Relaxed surfaces of Ni2InSb (Pmma)

Miller indices refer to the conventional cell with roughly a = 5.0 Å, b = 3.9 Å, c = 6.8 Å. A slab's termination, or an adsorbate's site, needn't be the most stable one. Unless it was free, the lattice is the bulk crystal's, which may come from another functional.

A (010) slab (4 In, 8 Ni and 4 Sb atoms), relaxed in RPBE:
16
Lattice="5.1538 0 0 0 6.9724 0 0 0 22.4171" pbc="T T F"
In 1.127 2.175 7.269
Sb 1.128 5.887 8.985
Ni 2.454 3.684 9.135
Ni 4.955 3.684 9.136
Ni 3.704 5.906 9.173
Sb 3.705 1.46 9.354
In 1.128 2.426 11.008
Ni 2.417 0 11.209
Ni 4.993 0 11.208
In 3.705 4.546 11.409
Sb 1.128 5.512 13.063
Ni 1.128 1.066 13.244
Ni 2.378 3.288 13.282
Ni 5.031 3.288 13.282
Sb 3.705 1.085 13.433
In 3.704 4.798 15.148

A (010) slab with H added as an adsorbate (1 H, 4 In, 8 Ni and 4 Sb atoms), relaxed in RPBE with the first 10 atoms held:
17
Lattice="5.1538 0 0 0 6.9724 0 0 0 22.4171" pbc="T T F"
In 1.127 2.175 6.019
Sb 1.128 5.887 7.735
Ni 2.454 3.684 7.885
Ni 4.955 3.684 7.886
Ni 3.704 5.906 7.923
Sb 3.705 1.46 8.104
In 1.128 2.426 9.758
Ni 2.417 0 9.959
Ni 4.993 0 9.958
In 3.705 4.546 10.159
Sb 1.128 5.54 11.803
Ni 1.128 1.089 12.03
Sb 3.705 1.049 12.115
Ni 2.401 3.3 12.09
Ni 5.008 3.3 12.091
H 1.128 2.52 12.935
In 3.704 4.979 13.828
